Relaxed structures: amorphous Ge23P7Se39S31

A learned potential made each cell by melting and quenching, and DFT then relaxed it at 0 K.

A cell of the glass, with its volume free (Ge23P6S31Se39), relaxed in r2SCAN+rVV10:
99
Lattice="14.28 0 0 0 14.28 0 0 0 14.28" pbc="T T T"
S 9.741 2.07 0.219
Se 12.844 12.017 0.236
S 3.043 12.969 0.193
S 3.559 2.293 0.436
S 6.181 14.033 0.571
Se 11.229 5.564 0.706
Se 13.583 1.856 0.815
Se 5.344 6.654 0.807
S 6.869 10.173 1.146
Ge 4.132 0.311 1.309
Ge 9.999 3.767 1.632
S 7.891 4.537 1.793
Ge 8.855 9.409 1.81
Se 6.907 2.626 2.094
Ge 2.889 9.511 2.237
Se 4.348 5.264 2.411
S 1.771 7.558 2.443
Ge 12.962 13.22 2.386
Se 12.402 8.479 2.458
S 10.765 13.925 2.568
Ge 10.809 6.745 2.699
S 8.664 7.481 2.873
Se 1.54 11.357 2.901
Se 9.658 10.972 3.422
S 3.716 0.228 3.483
Se 4.884 9.404 3.539
Se 10.959 3.184 3.7
P 2.977 6.464 3.762
Se 7.141 13.19 3.885
Se 6.378 2.85 4.417
S 10.803 0.056 4.582
Ge 5.654 0.627 4.598
Se 10.843 5.373 4.64
Ge 12.553 9.146 4.734
S 2.084 5.15 4.848
Se 12.706 11.526 4.858
Se 3.847 8.042 5.133
Ge 0.749 10.903 5.102
Ge 9.209 9.862 5.468
Ge 8.873 13.512 5.47
S 7.373 8.538 5.644
Se 0.389 8.623 5.656
Se 10.854 8.246 6.091
S 4.841 0.45 6.672
S 8.566 0.981 6.826
Se 1.892 12.136 6.768
Se 9.244 11.666 6.976
Se 0.757 2.001 7.539
P 6.507 9.044 7.507
S 5.271 10.511 7.544
S 11.746 2.146 7.575
S 8.835 5.327 7.721
S 12.761 13.526 7.651
Ge 6.684 0.561 7.934
Se 5.576 6.999 8.009
S 12.149 5.778 8.346
Ge 0.097 12.098 8.362
P 13.245 1.066 8.661
Se 13.516 9.896 8.739
P 10.518 4.945 8.916
S 2.338 1.403 8.953
Se 8.233 9.022 9.043
S 10.545 2.804 9.108
Ge 7.659 6.707 9.056
S 6.428 2.38 9.275
Se 6.721 13.017 9.402
Se 0.662 4.636 9.822
Se 2.609 8.184 10.415
Ge 1.945 2.847 10.646
Se 0.672 12.633 10.603
Se 8.37 14.146 10.638
P 7.837 2.101 10.811
Ge 13.38 10.834 10.918
S 7.72 5.649 11.008
Se 9.93 5.683 11.04
Se 11.066 11.403 11.025
Ge 1.164 6.478 11.279
Se 13.235 7.413 11.278
S 3.794 3.779 11.438
Se 4.591 7.557 11.504
S 4.409 0.25 11.56
S 11.498 0.282 12.077
S 0.881 1.557 12.139
S 5.862 11.388 12.23
S 12.523 3.614 12.469
Se 8.683 9.055 12.569
Ge 4.586 2.154 12.713
Se 13.768 9.236 12.654
Se 6.857 2.739 12.812
Ge 11.055 12.586 13.074
Ge 4.921 13.14 13.227
P 0.151 3.128 13.355
Ge 7.665 10.977 13.49
Ge 11.74 1.861 13.604
Se 1.695 6.097 13.563
Ge 3.605 7.488 13.678
S 9.012 12.693 14.053
Se 10.358 9.23 14.227
Se 3.154 9.781 14.199

A cell of the glass, with its volume free (Ge23P8S31Se39), relaxed in r2SCAN+rVV10:
101
Lattice="14.3327 0 0 0 14.3327 0 0 0 14.3327" pbc="T T T"
Se 13.743 7.733 0.043
S 10.124 7.344 0.075
Ge 6.754 10.004 0.266
S 6.949 1.037 0.429
Ge 10.562 4.004 0.508
Se 4.881 8.526 0.451
S 5.948 12.051 0.608
Ge 2.503 1.433 0.684
Se 8.234 4.414 0.704
Ge 7.791 13.321 0.774
S 0.355 0.947 1.146
P 11.874 7.175 1.148
Se 14.234 11.545 1.08
Se 2.928 3.711 1.229
Se 10.66 1.862 1.488
Ge 8.307 2.234 1.709
S 12.086 5.251 1.819
S 8.351 9.592 1.797
S 3.784 14.279 1.836
Se 11.209 12.456 2.175
Se 11.817 8.628 2.802
Se 9.044 13.28 2.793
Se 2.285 8.472 2.947
Se 1.449 4.055 3.013
P 4.393 1.307 3.313
Se 8.893 5.912 3.535
S 6.124 8.061 3.593
P 7.223 9.876 3.561
S 7.571 2.244 3.853
Se 6.386 0.396 4.05
Ge 10.134 7.762 4.339
Ge 4.203 8.968 4.308
Se 1.157 7.105 4.476
Se 4.592 11.287 4.71
Se 2.878 0.879 4.973
Ge 2.491 3.219 4.998
Se 8.887 9.618 5.103
Se 8.047 5.495 5.687
S 11.549 3.67 5.803
S 4.291 4.238 5.872
Se 2.536 11.551 5.858
S 11.311 7.189 6.148
Se 0.198 8.546 6.052
S 3.941 8.071 6.335
Ge 10.22 5.264 6.584
S 1.065 3.646 6.666
Ge 2.274 9.414 6.9
S 11.65 11.655 6.91
Se 13.054 0.726 6.967
Se 8.209 12.219 7.088
Ge 11.576 2.448 7.715
Ge 3.003 4.086 7.716
Se 9.276 1.695 7.833
Se 5.231 13.685 7.844
Ge 12.509 13.214 8.324
S 5.681 10.342 8.404
Ge 10.074 11.583 8.481
P 6.679 12.162 8.708
S 6.509 4.406 8.78
S 9.86 5.259 8.792
Se 13.27 9.147 8.931
S 3.494 2.334 9.012
Se 3 6.068 8.971
S 2.219 9.495 9.143
Ge 8.528 3.479 9.177
S 14.318 12.275 9.327
P 11.3 8.154 9.398
Se 3.542 13.254 9.42
Se 12.529 3.757 9.46
S 9.747 9.678 9.638
Ge 3.886 10.889 9.631
S 10.778 13.3 9.733
P 0.279 2.687 9.844
Ge 5.246 3.138 10.147
P 13.173 10.894 10.449
Se 7.469 12.397 10.63
S 14.29 0.92 10.651
Se 6.642 1.341 10.808
Se 8.646 6.697 11.126
Ge 2.631 5.228 11.175
S 5.722 7.415 11.234
S 12.162 7.679 11.323
Se 8.419 2.751 11.454
Se 0.576 4.233 11.667
S 0.345 10.422 11.891
S 4.449 4.166 11.993
Se 4.126 10.751 11.974
Ge 10.64 6.43 12.355
Se 2.193 7.231 12.427
Ge 4.204 8.454 12.49
Se 11.363 4.178 12.613
Se 2.872 1.161 12.708
P 7.244 7.519 12.72
S 7.825 9.582 12.695
Se 12.48 13.93 12.821
Se 2.166 13.257 12.884
S 9.069 12.942 13.339
S 11.251 10.379 13.354
Ge 13.391 10.1 13.714
Ge 11.098 12.496 14.132
Ge 0.122 13.566 14.063

A cell of the glass, with its volume free (Ge23P6S31Se39), relaxed in r2SCAN+rVV10:
99
Lattice="14.2513 0 0 0 14.2513 0 0 0 14.2513" pbc="T T T"
S 10.006 0.822 0.251
S 10.279 7.872 0.501
Se 4.867 5.177 0.812
Ge 8.682 6.338 0.766
S 1.455 4.796 0.9
S 3.686 1.718 1.217
Ge 5.95 1.7 1.152
Se 9.803 4.305 1.24
Se 5.274 9.295 1.242
Se 6.445 13.622 1.208
S 13.283 8.893 1.332
S 3.208 8.578 1.477
P 13.926 3.796 1.557
S 0.408 1.785 1.806
Ge 3.236 3.837 1.832
S 9.583 11.173 1.975
S 12.616 12.61 1.955
S 2.048 12.498 2.554
Ge 6.181 4.911 2.74
Se 7.657 6.765 2.867
P 11.248 11.359 2.909
S 6.808 2.751 2.967
P 12.575 9.536 2.991
S 11.345 1.585 3.216
Ge 0.036 12.248 3.433
Ge 13.521 1.42 3.714
Se 11.08 8.167 3.991
Se 3.206 4.072 4.231
S 14.065 10.18 4.338
S 5.121 11.864 4.323
S 4.838 5.532 4.428
Ge 3.152 12.925 4.502
Se 3.366 1.044 4.719
S 11.111 11.828 4.962
S 14 13.858 4.952
Ge 11.292 2.842 5.066
Se 9.935 4.781 5.056
Se 13.643 3.169 5.307
Ge 10.23 9.797 5.537
Se 4.364 8.404 5.599
Se 7.955 10.412 5.601
Ge 4.387 10.72 6.112
S 2.389 11.762 6.272
Se 6.622 3.451 6.647
Se 10.163 1.574 6.719
Ge 8.958 3.627 6.88
Ge 3.222 1.363 7.101
S 3.07 3.565 7.498
Se 10.89 8.738 7.536
S 13.485 11.459 7.588
Se 1.151 0.421 7.743
Se 4.679 7.609 7.779
S 14.13 5.157 7.906
Ge 7.33 9.966 7.859
S 5.418 11.116 8.048
S 5.005 0.429 8.144
Se 6.994 7.603 8.148
Ge 6.349 2.156 8.613
Ge 11.637 10.722 8.58
S 10.027 12.254 8.586
Se 9.378 4.684 8.935
Se 1.409 8.321 8.924
Ge 1.348 3.763 8.981
S 8.169 1.057 9.327
Ge 0.258 10.374 9.268
Se 13.882 6.77 9.352
Se 11.747 1.611 9.561
Se 0.798 1.561 9.73
Se 8.591 10.968 9.682
Ge 9.629 2.602 10.056
Se 1.914 11.836 10.076
S 5.654 3.352 10.38
Se 12.58 9.94 10.623
P 3.939 2.15 10.697
Se 1.9 5.032 10.916
Se 5.868 13.358 11.37
P 12.627 13.34 11.487
S 12.283 1.157 11.686
S 9.844 3.687 11.997
Se 6.465 9.994 11.96
Se 4.142 0.403 12.27
Se 2.873 3.343 12.297
Se 3.826 7.671 12.286
Ge 1.358 11.524 12.349
Se 10.753 12.365 12.543
P 9.434 14.204 12.651
S 0.644 9.425 12.795
Se 11.078 6.976 12.894
Se 7.315 6.328 13.067
Se 14.224 13.275 13.15
Se 13.14 5.932 13.226
Ge 7.35 13.164 13.27
Se 6.81 2.52 13.358
Ge 5.847 8.201 13.389
S 7.851 10.932 13.412
S 3.276 11.429 13.488
Se 12.99 3.619 13.701
Ge 2.702 9.269 13.654
Ge 9.093 2.765 13.881

A cell of the glass, with its volume free (Ge23P8S31Se39), relaxed in r2SCAN+rVV10:
101
Lattice="14.2364 0 0 0 14.2364 0 0 0 14.2364" pbc="T T T"
S 2.872 7.305 0.119
Se 12.302 9.601 0.225
S 1.693 2.328 0.284
Se 10.012 1.375 0.565
Se 8.637 5.048 0.771
S 9.115 11.683 0.936
S 12.48 12.999 0.897
Se 3.72 13.675 0.907
Se 4.844 4.306 1.17
Ge 2.074 9.119 1.174
S 6.086 7.839 1.529
Ge 11.198 11.175 1.6
Ge 4.254 6.539 1.655
P 11.584 0.382 1.782
Se 1.65 13.155 1.883
Ge 7.779 6.635 2.295
S 13.093 1.705 2.371
Se 3.857 10.083 2.481
Se 0.292 8.407 2.556
Se 9.478 8.186 2.67
S 6.544 0.659 3.164
Se 7.785 2.444 3.367
S 10.689 14.179 3.573
S 10.615 4.529 3.73
Se 3.397 6.234 3.839
Se 2.805 2.183 3.911
Se 11.639 10.602 3.913
Se 0.134 4.638 4.004
Ge 2.023 14.151 3.995
S 7.163 5.721 4.242
Ge 1.905 8.047 4.259
Ge 12.75 0.662 4.378
Ge 4.824 1.084 4.598
Se 2.901 10.144 4.616
S 0.019 13.364 4.827
Ge 8.824 8.829 4.904
S 9.71 10.918 4.935
Ge 12.336 4.125 5.102
Ge 9.144 5.404 5.204
Se 3.913 13.198 5.175
P 8.023 2.157 5.671
Se 6.69 9.18 5.944
Se 6.6 12.468 6.149
S 8.959 0.578 6.208
Se 12.46 2.035 6.216
Ge 0.484 5.56 6.18
S 0.851 7.747 6.196
Se 5.817 2.395 6.3
Se 9.976 7.306 6.347
S 8.786 3.833 6.747
S 4.27 7.442 6.892
S 12.62 5.33 6.962
P 6.38 7.172 7.089
S 2.008 4.414 7.355
P 5.778 12.684 8.145
P 0.535 10.746 8.248
Se 4.357 10.825 8.178
S 13.631 12.509 8.186
Ge 3.357 5.953 8.298
Se 11.263 10.018 8.447
S 13.285 9.247 8.901
Se 10.687 14.045 8.995
Se 4.961 4.476 9.232
Se 6.797 8.008 9.211
Se 7.373 1.466 9.412
S 2.262 7.461 9.543
Ge 11.843 12.078 9.494
Se 7.429 11.783 9.643
Se 2.377 0.569 9.807
Ge 8.58 13.767 10.082
Se 13.128 5.355 10.224
S 1.392 10.687 10.193
P 3.466 11.362 10.191
S 8.503 4.923 10.254
Ge 6.511 5.943 10.301
P 0.414 0.299 10.877
Ge 0.965 6.303 10.929
Ge 8.216 2.886 11.102
Se 10.601 8.256 11.092
S 13.767 2.134 11.35
S 4.227 9.805 11.442
Se 3.904 1.264 11.501
S 10.375 2.584 11.631
S 12.276 11.812 11.681
Se 2.355 4.655 11.86
S 8.829 13.857 12.328
Ge 12.702 6.101 12.442
S 0.047 7.7 12.446
Se 5.98 6.655 12.49
Ge 11.028 10.142 12.497
P 10.623 0.726 12.613
S 0.947 13.57 12.63
S 10.615 6.796 12.771
Se 6.706 2.636 12.909
Ge 0.647 3.377 12.874
Se 3.81 11 13.257
Ge 2.615 0.625 13.398
Se 8.834 10.339 13.439
Se 1.512 10.616 13.688
Ge 6.574 4.794 13.856
Se 13.16 4.47 14.098

A cell of the glass, with its volume free (Ge23P6S31Se39), relaxed in r2SCAN+rVV10:
99
Lattice="14.3186 0 0 0 14.3186 0 0 0 14.3186" pbc="T T T"
Ge 1.234 14.201 0.035
S 13.866 1.336 0.163
S 8.15 9.992 0.307
S 0.753 12.101 0.581
Ge 1.104 2.601 1.159
Se 11.424 5.244 1.616
P 4.107 11.085 1.59
S 0.271 7.235 1.665
Se 2.57 0.79 1.758
S 4.823 9.072 1.8
S 9.462 12.35 2.041
Ge 6.084 4.338 2.092
Ge 7.684 10.974 2.252
S 7.668 2.814 2.449
Se 5.788 12.382 2.445
Ge 13.531 5.474 2.695
Se 11.495 9.196 2.705
S 4.136 3.584 2.918
Se 0.554 3.596 3.22
S 6.527 6.212 3.216
Ge 13.647 8.337 3.34
Se 9.895 5.942 3.353
Ge 9.031 3.843 3.893
Se 0.884 10.123 3.87
Se 7.976 9.348 3.973
Se 12.246 12.741 3.952
S 10.587 2.25 4.27
Se 3.013 6.924 4.308
Ge 11.291 10.618 4.561
Ge 5.067 5.88 4.887
Se 13.349 6.568 4.854
Se 4.725 3.525 5.041
Se 2.502 13.475 5.06
Se 4.755 14.188 5.209
Se 4.616 10.205 5.408
Se 9.072 10.756 5.462
P 0.008 10.832 5.788
Se 13.688 12.991 5.768
S 8.298 4.025 6.04
S 12.627 9.789 6.279
Ge 10.178 2.889 6.372
Se 2.325 7.152 6.536
Ge 3.15 11.697 6.495
S 0.608 2.096 6.595
Se 6.112 6.915 6.739
Se 11.968 4.368 7.028
Ge 4.294 8.418 6.971
P 4.97 0.068 7.431
S 1.278 10.637 7.388
S 6.868 0.358 7.643
Ge 13.281 2.696 8.038
Se 9.833 1.369 8.116
Se 12.051 0.655 8.341
S 4.161 12.638 8.29
Se 3.977 1.843 8.431
Ge 1.612 1.584 8.518
Se 9.756 7.42 8.461
S 9.211 11.325 8.67
S 0.814 13.811 8.84
Se 13.412 6.766 9.055
Se 4.355 9.448 9.086
Ge 9.942 9.46 9.749
Se 0.428 3.106 9.905
Ge 11.237 6.235 9.952
Se 2.695 8.05 10.068
S 12.094 10.058 10.101
Se 9.609 12.809 10.26
S 11.163 4.062 10.424
Ge 0.861 13.297 11.003
S 5.661 13.755 11.048
Se 0.04 7.06 11.167
Se 6.835 10.444 11.177
Se 1.341 10.97 11.248
S 8.082 1.982 11.437
S 4.632 3.154 11.378
Ge 7.575 12.674 11.534
S 8.674 9.315 11.634
Se 3.782 6.804 11.74
Ge 12.634 8.626 11.714
S 10.894 7.253 11.949
Ge 5.992 1.458 11.962
S 13.156 13.248 12.007
Se 2.389 0.224 12.28
Ge 11.378 3.962 12.719
Ge 14.114 11.463 12.986
Se 10.895 1.664 13.152
P 8.752 2.389 13.432
Se 9.223 4.646 13.477
Ge 4.389 3.338 13.603
S 3.211 7.89 13.572
Se 13.258 4.818 13.728
S 8.072 13.253 13.654
Se 12.838 9.681 13.8
S 4.485 11.041 13.8
Se 2.124 4.019 13.859
P 5.027 8.967 13.953
S 5.373 1.387 14.13
S 5.766 4.991 14.306
P 9.417 11.695 14.285

A cell of the glass, with its volume free (Ge23P8S31Se39), relaxed in r2SCAN+rVV10:
101
Lattice="14.1886 0 0 0 14.1886 0 0 0 14.1886" pbc="T T T"
S 11.963 5.784 0.016
S 6.543 9.087 0.224
Ge 8.81 13.305 0.203
S 4.509 6.664 0.286
P 4.444 8.808 0.336
Se 8.615 5.917 0.403
S 11.861 10.49 0.461
Se 4.832 12.03 0.511
P 1.574 12.69 0.469
S 1.169 5.557 0.65
S 14.093 13.75 1.203
Se 1.343 10.589 1.364
Ge 0.631 3.55 1.487
Se 10.364 9.266 1.545
Se 9.379 2.694 1.682
Se 2.531 2.268 2.045
Ge 12.268 5.781 2.224
Ge 3.393 11.303 2.315
P 8.597 6.702 2.544
Se 9.148 12.907 2.556
Ge 1.371 0.313 2.765
S 13.531 7.519 2.85
Se 13.178 3.783 3.173
S 5.968 2.112 3.263
Ge 7.89 3.417 3.299
Ge 11.906 8.957 3.346
P 7.013 12.6 3.301
S 10.338 5.804 3.445
S 7.098 5.507 3.478
S 3.031 13.178 3.555
Se 3.984 9.432 3.695
Se 12.931 10.994 3.888
Se 12.207 0.258 4.241
S 7.516 10.788 4.257
Se 0.183 1.015 4.698
P 6.026 1.481 5.219
Se 8.976 2.697 5.28
Ge 5.673 9.95 5.307
Se 10.834 8.67 5.431
Se 6.967 13.654 5.415
Se 4.016 6.639 5.513
Se 3.808 1.807 5.792
P 11.965 10.614 5.974
S 0.681 8.743 6.091
S 10.315 11.964 6.124
Se 2.341 5.165 6.204
Se 7.039 8.245 6.287
S 7.1 2.788 6.442
Se 13.778 3.612 6.518
Se 12.854 5.78 6.457
Ge 11.604 13.761 6.484
Se 2.79 11.603 6.609
Ge 0.743 6.731 7.077
S 4.851 10.995 7.125
Ge 5.339 7 7.424
Se 10.548 1.42 7.591
Se 1.3 10.186 7.661
S 3.571 2.265 7.913
Se 13.445 13.468 7.948
S 6.003 5.099 8.384
S 13.928 3.07 8.656
P 10.59 5.521 8.784
Se 2.843 0.426 8.893
Ge 12.535 1.318 8.861
Se 12.11 8.903 8.855
S 8.95 6.965 8.978
Se 9.47 3.679 9.162
S 4.482 7.93 9.28
Se 1.123 6.849 9.424
Se 8.558 10.511 9.605
Ge 9.987 8.671 9.912
Ge 5.223 6.043 10.269
Ge 13.18 7.384 10.317
Se 8.998 13.896 10.451
S 5.986 1.821 10.622
Ge 4.314 0.331 10.794
Se 11.791 5.513 10.767
Se 5.017 12.24 10.907
Se 12.535 1.293 11.23
Se 3.502 4.713 11.249
Ge 9.592 11.803 11.314
S 11.816 11.553 11.368
Se 7.173 6.41 11.563
Ge 10.27 1.082 11.867
Se 9.017 3.1 12.034
Ge 4.76 2.899 12.169
S 10.103 8.394 12.162
S 13.789 8.542 12.175
Se 1.44 12.331 12.433
S 3.706 9.18 12.508
S 3.311 1.228 12.585
Ge 11.891 9.649 12.567
Ge 3.685 11.408 12.682
S 8.588 11.385 13.284
P 13.833 5.092 13.394
S 13.855 2.979 13.741
Ge 6.624 6.938 13.798
S 10.693 0.213 13.906
S 6.977 0.31 14.05
Ge 7.882 2.364 14.009
Se 5.846 3.627 14.161
